Relaxed point defects in CuPS (Pna21)

Each is one defect in a periodic cell, named by the atoms that it adds and removes. Nearby atoms may have rearranged, and its site needn't be the most stable one. Unless it was free, the lattice is the bulk crystal's, which may come from another functional.

One interstitial P atom (Cu32P33S32, charge +2, atomic moments summing to 0.7 μB), loosely relaxed in r2SCAN:
97
Lattice="7.2844 0 10.3393 -7.2844 0 10.3393 7.2844 -10.9525 0" pbc="T T T"
S 2.764 -2.904 1.187
P 6.298 -10.013 1.28
P 4.463 -6.348 2.599
Cu 0.954 -2.789 2.618
P 7.993 -10.136 2.704
S 8.132 -8.353 3.776
S 4.497 -8.072 3.783
P 4.583 -4.527 3.83
P 0.891 -0.988 3.915
S 0.984 -4.606 4.058
P 2.786 -4.567 5.146
Cu 6.381 -4.512 5.093
Cu 2.673 -8.222 5.205
Cu 6.31 -8.138 5.193
P -0.877 -0.91 5.219
Cu 2.653 -0.888 5.229
P 6.309 -10.002 6.415
P 2.693 -6.355 6.403
S 2.79 -2.864 6.353
S -0.883 -2.635 6.379
S 2.603 -10.078 6.644
S 6.358 -6.231 6.551
S 9.894 -10.089 6.664
P 4.546 -6.164 7.598
Cu 4.568 -10.152 7.75
P 8.087 -10.087 7.748
Cu 4.653 -2.624 7.747
Cu 11.878 -10.067 7.773
Cu 8.26 -6.349 7.78
Cu 0.969 -2.765 7.751
Cu -2.701 -2.725 7.751
Cu 1.019 -6.383 7.865
S 4.597 -7.968 8.645
S 0.74 -8.384 8.948
S 8.138 -8.339 8.934
P -2.69 -4.532 9.028
P 4.645 -4.454 8.988
P 0.938 -0.935 9.006
S 1.004 -4.568 9.231
S 8.295 -4.633 9.245
S -2.678 -0.896 9.211
S 4.644 -0.826 9.244
Cu 2.682 -7.793 9.794
Cu 9.946 -8.251 10.346
Cu 6.289 -8.235 10.267
P 2.821 -4.517 10.298
Cu -4.641 -0.969 10.337
P -0.873 -0.924 10.297
Cu -1.068 -8.154 10.419
Cu -0.957 -4.587 10.389
Cu 6.334 -4.588 10.392
P 10.091 -4.623 10.353
P 6.436 -0.874 10.355
Cu 2.664 -0.835 10.365
P 4.241 -8.92 11.159
P 2.672 -6.379 11.516
S 2.795 -2.822 11.497
S -0.864 -2.591 11.525
S 6.428 -2.598 11.524
P 6.35 -10.051 11.609
P 9.967 -6.433 11.607
S 9.925 -10.071 11.833
S -1.019 -6.328 11.831
S 6.299 -6.344 11.81
S 2.527 -10.39 12.002
Cu 0.984 -6.415 12.916
P 4.477 -6.383 12.891
Cu 0.999 -2.776 12.921
Cu -2.679 -2.702 12.922
Cu 4.615 -2.694 12.934
P 8.197 -10.06 13.014
Cu 11.876 -10.065 13.009
Cu 8.244 -6.363 12.974
Cu 4.612 -10.11 13.057
S 8.149 -8.327 14.149
P 4.602 -4.553 14.143
S 4.506 -8.064 14.195
P 0.965 -0.959 14.19
S 1.052 -4.638 14.326
S -2.63 -0.896 14.433
S 4.631 -0.885 14.426
Cu 2.645 -8.271 15.542
P 2.822 -4.627 15.481
Cu 6.303 -4.604 15.539
P -0.809 -0.869 15.526
Cu 6.319 -8.129 15.575
Cu 2.673 -0.9 15.576
S 2.774 -2.905 16.665
S -0.836 -2.599 16.668
P 6.32 -10.005 16.759
P 2.702 -6.424 16.765
S 6.304 -6.307 17.031
P 8.091 -10.105 18.083
P 4.485 -6.344 18.108
Cu 0.993 -2.817 18.11
S 4.484 -8.083 19.261
P 0.922 -0.964 19.332

One interstitial P atom (Cu32P33S32, charge -2, atomic moments summing to 0.6 μB), loosely relaxed in r2SCAN:
97
Lattice="7.2844 0 10.3393 -7.2844 0 10.3393 7.2844 -10.9525 0" pbc="T T T"
P 6.367 -9.983 1.182
P 8.138 -10.098 2.54
P 4.45 -6.327 2.574
Cu 1.048 -2.781 2.594
S 4.504 -8.058 3.749
P 4.592 -4.516 3.801
P 0.962 -0.929 3.833
S 1.019 -4.602 4.055
Cu 6.407 -8.221 5.069
P 2.83 -4.591 5.137
Cu 6.387 -4.588 5.079
Cu 2.637 -8.329 5.164
P -0.785 -0.817 5.205
Cu 2.71 -0.803 5.165
P 2.671 -6.457 6.338
S 2.834 -2.824 6.268
P 6.367 -9.972 6.43
S -0.853 -2.553 6.351
S 6.366 -6.395 6.47
S 2.574 -10.101 6.656
S 9.938 -10.053 6.653
P 4.551 -6.455 7.531
Cu 1.025 -2.6 7.616
Cu 4.589 -10.093 7.738
Cu 1.007 -6.252 7.748
Cu -2.682 -2.724 7.743
Cu 4.669 -2.714 7.691
Cu 11.895 -10.128 7.802
P 8.141 -10.011 7.77
Cu 8.246 -6.279 7.76
P 4.554 -4.685 8.732
S 4.627 -8.107 8.829
S 8.158 -8.282 8.923
P -2.717 -4.564 8.991
S 0.887 -4.354 9.027
P 1.01 -0.874 8.998
S -2.59 -0.879 9.199
S 4.675 -0.931 9.231
S 8.174 -4.671 9.334
S 1.028 -7.747 9.45
P 2.687 -4.991 9.853
Cu 2.895 -8.836 10.191
Cu -4.622 -0.85 10.232
Cu 9.965 -8.22 10.326
Cu -0.976 -4.611 10.333
P 10.048 -4.633 10.314
P -0.799 -0.862 10.329
P 6.516 -0.877 10.31
Cu -0.998 -8.061 10.403
Cu 6.323 -8.1 10.394
Cu 2.72 -0.737 10.36
Cu 5.901 -4.526 10.493
P 2.218 -6.788 10.944
S -4.49 -2.871 11.428
P 3.721 -4.149 11.517
S -0.823 -2.612 11.484
P 6.352 -9.984 11.563
P 9.939 -6.409 11.598
S 6.489 -2.551 11.55
S 9.931 -9.984 11.849
S 2.715 -10.277 11.888
S -1.031 -6.265 11.887
S 6.218 -6.328 11.882
S 2.822 -2.367 11.934
Cu 1.145 -6.342 12.82
Cu -2.682 -2.712 12.849
P 8.111 -10.049 12.928
Cu 11.958 -10.031 12.924
Cu 8.199 -6.348 12.94
Cu 4.696 -9.988 13.001
P 4.312 -6.342 12.974
Cu 0.889 -2.755 13.018
Cu 4.799 -2.546 13.218
S 0.931 -8.339 14
S 8.135 -8.328 14.098
S 4.584 -8.108 14.223
P 0.916 -0.902 14.206
S 1.108 -4.661 14.319
P 4.704 -4.533 14.311
S -2.648 -0.912 14.295
S 4.693 -0.713 14.504
Cu 2.71 -8.257 15.506
P 2.905 -4.59 15.522
P -0.897 -0.907 15.456
Cu 6.369 -8.263 15.567
Cu 2.658 -0.884 15.564
Cu 6.431 -4.627 15.669
S -0.824 -2.649 16.619
P 6.314 -10.139 16.733
S 2.748 -2.862 16.693
P 2.698 -6.414 16.758
S 6.31 -6.434 17.012
P 7.973 -10.074 18.093
P 4.495 -6.388 18.096
Cu 0.977 -2.941 18.142
P 0.915 -1.005 19.234
S 4.539 -8.115 19.286

One interstitial S atom (Cu32P32S33, charge +2), loosely relaxed in r2SCAN:
97
Lattice="7.2844 0 10.3393 -7.2844 0 10.3393 7.2844 -10.9525 0" pbc="T T T"
P 6.345 -10.007 1.185
P 8.118 -10.067 2.55
P 4.471 -6.356 2.57
Cu 0.986 -2.792 2.602
S 8.112 -8.366 3.737
S 4.516 -8.101 3.717
P 4.582 -4.541 3.817
P 0.872 -0.931 3.837
S 0.989 -4.639 4.017
S -2.6 -0.577 4.348
Cu 2.675 -8.276 5.095
P 2.799 -4.626 5.137
Cu 6.295 -8.148 5.185
Cu 6.293 -4.608 5.19
Cu 2.638 -0.941 5.178
P -0.784 -0.753 5.342
S 2.743 -2.913 6.321
P 2.678 -6.461 6.356
S -0.893 -2.583 6.366
P 6.392 -9.915 6.537
S 2.651 -10.08 6.586
S 9.895 -10.128 6.613
S 6.263 -6.341 6.646
Cu 0.895 -6.488 7.64
Cu 11.872 -10.065 7.713
P 4.45 -6.372 7.717
Cu 0.926 -2.827 7.732
Cu 4.597 -2.707 7.721
P 8.15 -10.058 7.815
Cu 4.594 -10.034 7.798
Cu 8.186 -6.425 7.849
Cu -2.689 -2.7 7.786
S 0.82 -8.383 8.868
S 4.472 -8.074 8.932
S 8.176 -8.373 9.017
P -2.73 -4.56 8.988
P 4.53 -4.552 8.952
P 0.96 -0.98 8.988
S 0.92 -4.75 9.072
S 8.254 -4.648 9.232
S -2.623 -0.858 9.199
S 4.668 -0.85 9.155
P 2.698 -4.685 10.191
P 6.53 -0.804 10.162
Cu 2.616 -8.315 10.313
Cu 6.277 -8.208 10.339
Cu -1.009 -8.141 10.33
Cu 6.236 -4.67 10.336
Cu -0.973 -4.614 10.302
P 10.061 -4.625 10.333
Cu -4.592 -0.902 10.321
P -0.841 -0.918 10.33
Cu 2.725 -0.829 10.317
Cu 9.997 -8.296 10.388
S 2.419 -2.919 11.183
S 6.628 -2.557 11.231
P 2.624 -6.462 11.544
S -4.498 -2.878 11.487
S -0.924 -2.651 11.475
P 6.323 -10.055 11.576
P 9.966 -6.441 11.594
S 2.62 -10.128 11.789
S 9.943 -10.142 11.836
S 6.246 -6.374 11.802
S -1.027 -6.324 11.79
Cu 4.591 -10.158 12.928
P 8.108 -10.134 12.903
Cu 11.95 -10.13 12.925
P 4.431 -6.492 12.861
Cu 0.929 -6.39 12.929
Cu 8.218 -6.42 12.937
Cu 0.899 -2.849 12.925
Cu -2.691 -2.707 12.918
S 4.185 -3.294 13.06
Cu 5.791 -1.705 13.102
S 8.123 -8.403 14.07
S 4.444 -8.175 14.059
P 0.939 -1.005 14.145
P 4.543 -4.76 14.335
S 0.983 -4.67 14.4
S -2.658 -0.907 14.395
Cu 2.621 -8.302 15.504
Cu 6.267 -8.21 15.455
P -0.848 -0.919 15.48
P 2.69 -4.688 15.616
Cu 6.361 -4.546 15.564
Cu 2.599 -0.946 15.574
P 6.324 -10.035 16.7
S 2.765 -2.922 16.694
S -0.869 -2.631 16.673
P 2.602 -6.51 16.806
S 6.192 -6.372 16.904
P 8.129 -10.077 17.997
P 4.411 -6.379 18.09
Cu 0.957 -2.827 18.094
S 4.49 -8.112 19.242
P 1.008 -0.921 19.235

One interstitial S atom (Cu32P32S33, charge -2), loosely relaxed in r2SCAN:
97
Lattice="7.2844 0 10.3393 -7.2844 0 10.3393 7.2844 -10.9525 0" pbc="T T T"
P 6.276 -9.984 1.357
P 4.504 -6.328 2.598
Cu 0.973 -2.746 2.644
P 7.96 -10.088 2.83
S 4.528 -8.028 3.801
P 4.6 -4.465 3.771
S 8.029 -8.288 3.926
S 1.034 -4.607 4.011
P 0.83 -0.956 3.978
Cu 6.408 -4.422 5.011
P 2.823 -4.54 5.116
Cu 2.665 -0.879 5.218
Cu 2.734 -8.173 5.268
P -0.882 -0.926 5.275
Cu 6.257 -8.117 5.362
S 2.835 -2.841 6.333
S -0.724 -2.725 6.295
P 2.774 -6.272 6.413
P 6.225 -10.033 6.541
S 6.408 -6.085 6.511
S 2.623 -10.052 6.699
S 9.89 -10.083 6.653
Cu -2.616 -3.236 7.34
P 4.612 -6.016 7.617
Cu 4.549 -10.615 7.8
P 8.095 -10.077 7.793
Cu 11.871 -10.137 7.762
Cu 1.048 -6.308 7.809
Cu 8.279 -6.318 7.769
Cu 1.054 -2.755 7.783
Cu 4.686 -2.505 7.753
S 4.685 -7.744 8.564
S 8.207 -8.309 8.929
S 0.862 -8.316 8.953
P -2.635 -4.673 8.999
P 4.659 -4.324 9.009
S -2.509 -1.647 8.96
P 0.957 -0.922 9.033
S 1.046 -4.568 9.263
S 8.319 -4.599 9.252
S 4.598 -0.787 9.33
S 3.804 -10.038 9.862
Cu 2.906 -7.966 9.957
P -0.993 -1.024 10.13
Cu 6.366 -8.096 10.215
P 2.866 -4.545 10.341
Cu 9.985 -8.279 10.403
Cu -0.945 -8.182 10.405
Cu -0.945 -4.573 10.419
Cu 6.35 -4.558 10.404
P 10.127 -4.565 10.352
P 6.411 -0.819 10.408
Cu 2.616 -0.788 10.466
Cu -4.874 -0.72 10.574
P 5.538 -10.005 11.019
P 2.746 -6.462 11.508
S -4.522 -2.795 11.51
S 2.824 -2.834 11.529
S -0.805 -2.58 11.545
P 10.021 -6.401 11.585
S 6.435 -2.566 11.559
S 6.323 -6.369 11.779
S -0.971 -6.336 11.832
S 9.907 -10.037 11.923
S 2.45 -10.218 12.306
Cu 1.041 -6.455 12.915
P 4.515 -6.385 12.877
Cu 8.292 -6.396 12.939
Cu 1.021 -2.672 12.939
Cu -2.664 -2.628 12.869
P 8.009 -9.953 12.953
Cu 4.634 -2.693 12.979
Cu 4.748 -10.065 13.058
Cu 11.84 -10.064 13.052
S 4.533 -8.082 14.102
P 4.636 -4.573 14.148
S 8.228 -8.258 14.232
P 0.977 -0.84 14.202
S 1.089 -4.616 14.275
S -2.605 -0.85 14.433
S 4.625 -0.881 14.468
Cu 2.663 -8.257 15.503
Cu 6.349 -8.155 15.522
Cu 6.35 -4.744 15.508
P 2.825 -4.643 15.46
P -0.778 -0.833 15.506
Cu 2.672 -0.82 15.6
S 2.743 -2.912 16.616
S -0.814 -2.57 16.665
P 6.316 -9.992 16.767
P 2.722 -6.443 16.759
S 6.322 -6.398 17.033
P 8.096 -10.052 18.122
P 4.497 -6.467 18.13
Cu 0.992 -2.765 18.136
S 4.532 -8.187 19.299
P 0.876 -0.925 19.394

One interstitial S atom (Cu32P32S33, charge -4), loosely relaxed in r2SCAN:
97
Lattice="7.2844 0 10.3393 -7.2844 0 10.3393 7.2844 -10.9525 0" pbc="T T T"
P 6.333 -10.033 1.423
P 4.487 -6.338 2.597
Cu 0.969 -2.768 2.677
P 8.005 -10.123 2.88
S 4.556 -8.031 3.819
P 4.551 -4.476 3.776
S 8.111 -8.277 3.924
P 0.858 -0.985 4.038
S 0.939 -4.609 4.076
Cu 6.396 -4.422 4.958
P 2.775 -4.555 5.111
Cu 2.75 -8.172 5.268
Cu 6.326 -8.112 5.343
P -0.884 -0.957 5.301
Cu 2.7 -0.871 5.268
S 2.821 -2.863 6.345
S -0.782 -2.764 6.305
P 2.781 -6.278 6.419
P 6.246 -10.029 6.533
S 6.496 -6.065 6.48
S 2.615 -10.084 6.651
S 9.947 -10.075 6.698
Cu -2.738 -3.412 7.24
P 4.663 -6.004 7.565
Cu 8.384 -6.357 7.719
Cu 4.534 -10.604 7.764
P 8.122 -10.069 7.794
Cu 11.935 -10.119 7.831
Cu 1.056 -6.328 7.815
Cu 1.015 -2.769 7.761
Cu 4.691 -2.511 7.752
S 4.736 -7.74 8.513
S -2.534 -1.669 8.84
S 8.244 -8.314 8.942
S 0.933 -8.35 8.962
P -2.643 -4.75 9.003
P 4.674 -4.339 8.993
P 0.933 -0.927 9.008
S 11.992 -8.334 9.237
S 8.342 -4.63 9.227
S 1.043 -4.577 9.263
S 4.615 -0.821 9.356
S 3.791 -10.029 9.837
Cu 2.985 -7.924 9.939
P -1.06 -1.018 10.043
Cu 6.373 -8.086 10.205
P 10.14 -4.596 10.344
P 2.869 -4.535 10.33
Cu 10.032 -8.296 10.418
Cu -0.954 -4.57 10.418
Cu 6.378 -4.569 10.368
P 6.434 -0.847 10.423
Cu -0.746 -8.249 10.521
Cu -4.86 -0.742 10.518
Cu 2.576 -0.741 10.456
P 5.541 -10.009 10.974
P 2.747 -6.457 11.502
S -4.541 -2.811 11.502
S 2.856 -2.803 11.484
S -0.867 -2.537 11.471
P 9.985 -6.412 11.6
S 6.456 -2.6 11.565
S 6.329 -6.369 11.761
S -1 -6.342 11.831
S 9.902 -10.02 11.952
S 2.471 -10.298 12.313
Cu 0.956 -2.46 12.745
Cu 1.02 -6.415 12.897
P 4.514 -6.376 12.869
Cu -2.689 -2.64 12.863
Cu 4.77 -10.063 13.023
P 7.992 -9.884 12.977
Cu 8.274 -6.35 12.967
Cu 4.647 -2.716 12.971
Cu 11.849 -10.069 13.065
S 0.874 -4.361 13.929
S 4.539 -8.093 14.074
P 4.522 -4.594 14.131
P 0.965 -0.78 14.168
S 8.217 -8.208 14.274
S -2.612 -0.84 14.418
S 4.635 -0.901 14.472
P 2.53 -4.746 15.263
P -0.787 -0.831 15.493
Cu 2.696 -8.24 15.574
Cu 6.317 -8.12 15.563
Cu 6.18 -4.834 15.574
Cu 2.649 -0.903 15.573
S 2.652 -2.991 16.5
S -0.839 -2.572 16.64
P 6.319 -9.99 16.765
P 2.899 -6.364 16.755
S 6.305 -6.449 17.142
P 8.109 -10.068 18.109
Cu 1.002 -2.784 18.096
P 4.435 -6.676 18.292
P 0.872 -0.954 19.363

One interstitial S atom (Cu32P32S33, charge +1, atomic moments summing to 0.8 μB), loosely relaxed in r2SCAN:
97
Lattice="7.2844 0 10.3393 -7.2844 0 10.3393 7.2844 -10.9525 0" pbc="T T T"
P 6.386 -9.994 1.203
P 8.147 -10.083 2.576
P 4.469 -6.344 2.56
Cu 0.974 -2.776 2.592
S 8.135 -8.36 3.741
S 4.524 -8.082 3.721
P 4.581 -4.537 3.82
P 0.959 -0.938 3.845
S 1.003 -4.639 4.022
S -2.622 -0.598 4.302
Cu 2.678 -8.299 5.098
P 2.8 -4.623 5.145
Cu 6.305 -8.135 5.172
Cu 6.275 -4.602 5.209
Cu 2.679 -0.903 5.217
P -0.766 -0.777 5.255
P 2.696 -6.472 6.347
S 2.754 -2.908 6.329
S -0.87 -2.572 6.334
P 6.38 -9.937 6.471
S 2.658 -10.096 6.609
S 9.915 -10.101 6.648
S 6.267 -6.343 6.655
Cu 0.894 -6.527 7.594
Cu 11.904 -10.068 7.738
P 4.453 -6.382 7.725
Cu 0.922 -2.839 7.732
Cu 4.614 -2.721 7.72
Cu 4.62 -10.065 7.787
P 8.126 -10.056 7.782
Cu -2.668 -2.705 7.764
Cu 8.179 -6.408 7.878
S 0.846 -8.384 8.874
S 4.473 -8.095 8.923
S 8.147 -8.381 9.003
S 0.879 -4.803 9.019
P -2.726 -4.554 8.991
P 4.529 -4.565 8.952
P 0.985 -0.967 8.968
S -2.59 -0.876 9.21
S 4.725 -0.859 9.162
S 8.24 -4.637 9.264
P 2.658 -4.649 10.145
P 6.553 -0.819 10.221
Cu 2.784 -0.612 10.231
Cu 2.638 -8.262 10.335
Cu 9.988 -8.268 10.349
Cu -0.967 -8.14 10.335
Cu -0.973 -4.588 10.311
P 10.066 -4.62 10.336
Cu -4.565 -0.905 10.333
P -0.809 -0.931 10.347
Cu 6.264 -8.198 10.357
Cu 6.219 -4.647 10.367
S 2.324 -2.8 10.914
S 6.552 -2.56 11.348
S -4.508 -2.879 11.492
S -0.884 -2.647 11.522
P 6.336 -10.057 11.579
P 2.622 -6.405 11.559
P 9.957 -6.433 11.587
S 2.638 -10.114 11.786
S 9.951 -10.078 11.849
S 6.229 -6.374 11.829
S -1.021 -6.316 11.793
Cu 4.607 -10.178 12.93
P 8.114 -10.132 12.912
Cu 11.969 -10.086 12.92
P 4.424 -6.498 12.915
Cu 0.924 -6.377 12.946
Cu 8.216 -6.415 12.94
Cu 1.159 -2.9 12.937
Cu -2.686 -2.711 12.91
Cu 5.211 -1.768 12.881
S 3.819 -3.482 12.987
S 8.123 -8.398 14.079
S 4.464 -8.209 14.085
P 0.961 -1.019 14.133
P 4.525 -4.756 14.35
S -2.637 -0.917 14.413
S 0.983 -4.696 14.462
Cu 2.641 -8.303 15.517
Cu 6.285 -8.224 15.48
Cu 6.356 -4.529 15.53
P -0.819 -0.926 15.482
Cu 2.6 -0.955 15.591
P 2.698 -4.723 15.663
P 6.349 -10.049 16.717
S 2.764 -2.93 16.716
S -0.846 -2.63 16.688
P 2.605 -6.53 16.851
S 6.18 -6.365 16.892
P 8.142 -10.092 18.028
P 4.429 -6.385 18.105
Cu 0.962 -2.837 18.123
S 4.521 -8.114 19.261
P 1.021 -0.94 19.27

One interstitial S atom (Cu32P32S33, charge -1, atomic moments summing to 0.8 μB), loosely relaxed in r2SCAN:
97
Lattice="7.2844 0 10.3393 -7.2844 0 10.3393 7.2844 -10.9525 0" pbc="T T T"
P 6.284 -9.987 1.346
P 4.501 -6.331 2.596
Cu 0.962 -2.747 2.649
P 7.959 -10.103 2.817
S 4.528 -8.036 3.795
P 4.604 -4.477 3.779
S 8.044 -8.302 3.899
S 1.026 -4.604 4.018
P 0.832 -0.957 3.987
Cu 6.411 -4.428 5.022
P 2.82 -4.535 5.111
Cu 2.691 -0.869 5.195
Cu 2.751 -8.167 5.285
Cu 6.265 -8.121 5.336
P -0.887 -0.931 5.28
S 2.843 -2.832 6.32
S -0.733 -2.726 6.304
P 2.754 -6.262 6.414
P 6.234 -10.025 6.536
S 6.405 -6.099 6.511
S 2.627 -10.053 6.692
S 9.889 -10.084 6.654
Cu -2.624 -3.226 7.362
P 4.598 -6.008 7.597
Cu 4.528 -10.596 7.801
P 8.096 -10.082 7.791
Cu 11.878 -10.134 7.759
Cu 1.033 -6.302 7.816
Cu 8.272 -6.347 7.778
Cu 1.064 -2.752 7.767
Cu 4.687 -2.512 7.752
S 4.669 -7.744 8.545
S 0.854 -8.314 8.955
S 8.192 -8.325 8.955
P -2.641 -4.68 9.006
P 4.657 -4.332 9.006
S -2.537 -1.615 8.956
P 0.963 -0.927 9.026
S 8.314 -4.609 9.245
S 1.042 -4.557 9.26
S 4.615 -0.793 9.321
S 3.776 -10.008 9.898
Cu 2.895 -7.924 9.945
P -0.994 -1.029 10.115
Cu 6.324 -8.037 10.199
P 10.115 -4.591 10.348
P 2.86 -4.537 10.337
Cu 9.99 -8.283 10.401
Cu -0.955 -8.178 10.404
Cu -0.946 -4.569 10.42
Cu 6.347 -4.574 10.399
P 6.417 -0.83 10.411
Cu 2.628 -0.793 10.457
Cu -4.818 -0.778 10.569
P 5.525 -9.984 10.991
P 2.739 -6.441 11.517
S -4.52 -2.833 11.532
S 2.825 -2.831 11.53
S -0.811 -2.568 11.539
P 10.007 -6.413 11.593
S 6.436 -2.579 11.558
S 6.326 -6.365 11.8
S -0.977 -6.335 11.83
S 9.9 -10.042 11.918
S 2.479 -10.274 12.327
Cu 1.03 -6.45 12.915
P 4.509 -6.369 12.883
Cu 1.02 -2.67 12.938
Cu -2.65 -2.643 12.88
Cu 11.842 -10.065 13.039
P 8.02 -9.953 12.974
Cu 8.292 -6.4 12.962
Cu 4.634 -2.694 12.977
Cu 4.79 -10.017 13.063
S 4.535 -8.063 14.116
S 8.243 -8.264 14.25
P 4.627 -4.566 14.157
P 0.992 -0.845 14.209
S 1.083 -4.615 14.274
S -2.579 -0.832 14.408
S 4.632 -0.88 14.463
Cu 2.662 -8.26 15.504
Cu 6.359 -8.148 15.526
Cu 6.344 -4.743 15.513
P 2.814 -4.643 15.462
P -0.764 -0.833 15.51
Cu 2.688 -0.83 15.606
S 2.742 -2.918 16.621
S -0.815 -2.569 16.662
P 6.324 -9.99 16.765
P 2.714 -6.446 16.76
S 6.315 -6.395 17.036
P 8.095 -10.047 18.125
P 4.494 -6.467 18.129
Cu 0.988 -2.769 18.133
S 4.527 -8.187 19.297
P 0.892 -0.927 19.384

Cu in place of one P atom (Cu33P31S32, charge +2), relaxed in r2SCAN:
96
Lattice="7.2844 0 10.3393 -7.2844 0 10.3393 7.2844 -10.9525 0" pbc="T T T"
P 6.351 -10.058 1.302
Cu 8.181 -10.015 2.588
P 4.46 -6.357 2.582
Cu 0.945 -2.818 2.653
S 4.496 -8.09 3.759
P 4.587 -4.525 3.835
P 0.898 -0.926 3.827
S 8.153 -8.229 3.893
S 0.984 -4.631 4.067
P -0.824 -0.914 5.147
Cu 2.648 -8.258 5.167
Cu 6.328 -8.123 5.17
P 2.793 -4.614 5.159
Cu 6.316 -4.545 5.203
Cu 2.632 -0.951 5.206
P 6.32 -9.996 6.396
P 2.664 -6.429 6.425
S 2.766 -2.885 6.354
S -0.896 -2.632 6.365
S 2.621 -10.087 6.644
S 9.894 -10.091 6.58
S 6.263 -6.317 6.636
P 8.101 -10.071 7.732
P 4.463 -6.327 7.74
Cu 0.943 -2.803 7.748
Cu 4.595 -2.707 7.742
Cu 11.829 -10.08 7.757
Cu 4.609 -10.025 7.779
Cu 0.952 -6.414 7.825
Cu 8.225 -6.354 7.79
Cu -2.687 -2.718 7.764
S 8.14 -8.348 8.922
S 4.494 -8.056 8.925
S 0.835 -8.38 8.966
P -2.683 -4.531 9.033
P 4.582 -4.524 9.016
P 0.957 -0.954 8.985
S 0.982 -4.619 9.221
S 8.273 -4.613 9.233
S -2.616 -0.856 9.176
S 4.633 -0.889 9.192
Cu 2.726 -8.279 10.334
Cu 9.949 -8.253 10.341
Cu 6.306 -8.171 10.328
P 2.78 -4.604 10.327
P 10.078 -4.604 10.342
Cu -4.567 -0.891 10.334
P -0.831 -0.871 10.317
Cu 2.689 -0.888 10.337
Cu -1.024 -8.228 10.368
Cu -0.959 -4.597 10.408
Cu 6.31 -4.56 10.388
P 6.406 -0.847 10.368
S -4.542 -2.86 11.515
S 2.771 -2.876 11.502
S -0.878 -2.591 11.517
S 6.422 -2.601 11.541
P 6.336 -10.004 11.58
P 2.634 -6.449 11.591
P 9.946 -6.421 11.594
S 2.731 -10.06 11.672
S 9.91 -10.102 11.785
S -1.011 -6.372 11.822
S 6.242 -6.339 11.803
Cu 4.579 -10.065 12.896
P 8.112 -10.08 12.901
Cu 11.85 -10.069 12.935
P 4.448 -6.369 12.922
Cu 8.213 -6.368 12.95
Cu 0.972 -2.762 12.917
Cu -2.704 -2.691 12.918
Cu 4.596 -2.703 12.929
Cu 0.948 -6.362 13.022
S 8.128 -8.351 14.083
S 4.485 -8.109 14.095
P 4.587 -4.541 14.173
P 0.945 -0.937 14.174
S 0.994 -4.57 14.396
S 4.631 -0.867 14.383
S -2.671 -0.848 14.378
Cu 2.664 -8.209 15.514
Cu 6.292 -8.172 15.511
P 2.803 -4.595 15.504
P -0.861 -0.862 15.486
Cu 2.674 -0.881 15.539
Cu 6.307 -4.599 15.552
S 2.765 -2.868 16.691
S -0.865 -2.582 16.698
P 6.3 -10.004 16.756
P 2.679 -6.412 16.785
S 6.27 -6.346 16.995
P 8.098 -10.093 18.087
P 4.476 -6.348 18.106
Cu 0.964 -2.775 18.117
S 4.49 -8.107 19.268
P 0.933 -0.943 19.372

Cu in place of one P atom (Cu33P31S32, charge -2, atomic moments summing to 1.5 μB), relaxed in r2SCAN:
96
Lattice="7.2844 0 10.3393 -7.2844 0 10.3393 7.2844 -10.9525 0" pbc="T T T"
P 6.295 -10.047 1.234
Cu 8.107 -10.036 2.547
P 4.47 -6.372 2.589
Cu 0.934 -2.816 2.637
S 4.504 -8.094 3.762
P 4.572 -4.534 3.82
P 0.89 -0.933 3.829
S 8.172 -8.232 3.876
S 0.99 -4.652 4.073
P -0.767 -0.927 5.144
Cu 2.654 -8.266 5.167
Cu 6.357 -8.16 5.174
P 2.793 -4.627 5.167
Cu 6.305 -4.588 5.178
Cu 2.609 -0.943 5.218
P 6.325 -10.031 6.392
P 2.678 -6.436 6.426
S 2.773 -2.911 6.352
S -0.894 -2.647 6.385
S 2.62 -10.096 6.648
S 9.895 -10.093 6.62
S 6.267 -6.333 6.629
P 8.095 -10.084 7.725
P 4.476 -6.348 7.748
Cu 4.606 -2.725 7.737
Cu 4.611 -10.077 7.772
Cu 11.859 -10.061 7.758
Cu 0.96 -6.383 7.808
Cu 8.237 -6.357 7.781
Cu 0.949 -2.797 7.762
Cu -2.688 -2.706 7.77
S 0.855 -8.362 8.945
S 8.13 -8.355 8.919
S 4.498 -8.076 8.909
P -2.688 -4.521 9.035
P 4.592 -4.539 9.004
P 0.941 -0.943 8.996
S 4.593 -0.909 9.139
S 1.001 -4.618 9.241
S 8.286 -4.619 9.234
S -2.638 -0.87 9.218
Cu 9.935 -8.261 10.341
Cu -1.004 -8.199 10.334
Cu 6.3 -8.175 10.342
P 2.808 -4.607 10.347
Cu -4.621 -0.855 10.342
P -0.846 -0.869 10.328
Cu 2.671 -0.853 10.343
P 6.348 -0.802 10.348
Cu 2.726 -8.274 10.352
Cu -0.963 -4.612 10.405
Cu 6.313 -4.557 10.378
P 10.086 -4.598 10.352
S -4.548 -2.858 11.508
S 2.78 -2.862 11.499
S -0.879 -2.595 11.52
S 6.406 -2.58 11.501
P 6.325 -10.01 11.594
P 2.645 -6.436 11.589
P 9.962 -6.424 11.592
S 2.738 -10.051 11.713
S 9.931 -10.089 11.816
S -1.006 -6.367 11.837
S 6.246 -6.331 11.807
Cu 4.592 -10.067 12.917
P 8.112 -10.085 12.89
P 4.444 -6.364 12.929
Cu 8.225 -6.37 12.94
Cu 0.978 -2.759 12.916
Cu -2.711 -2.683 12.925
Cu 4.623 -2.69 12.938
Cu 11.874 -10.099 12.959
Cu 0.977 -6.362 13.019
S 8.132 -8.354 14.078
S 4.502 -8.085 14.102
P 4.579 -4.533 14.168
P 0.936 -0.93 14.166
S 1.01 -4.565 14.4
S 4.644 -0.877 14.411
S -2.687 -0.837 14.399
Cu 2.654 -8.199 15.531
Cu 6.302 -8.165 15.513
P 2.802 -4.587 15.515
Cu 6.294 -4.594 15.545
P -0.868 -0.858 15.487
Cu 2.667 -0.878 15.526
S 2.762 -2.857 16.7
S -0.868 -2.6 16.659
P 6.32 -10.001 16.753
P 2.701 -6.403 16.78
S 6.268 -6.332 17
P 8.1 -10.089 18.103
P 4.466 -6.33 18.107
Cu 0.947 -2.763 18.109
S 4.49 -8.074 19.259
P 0.893 -0.935 19.366
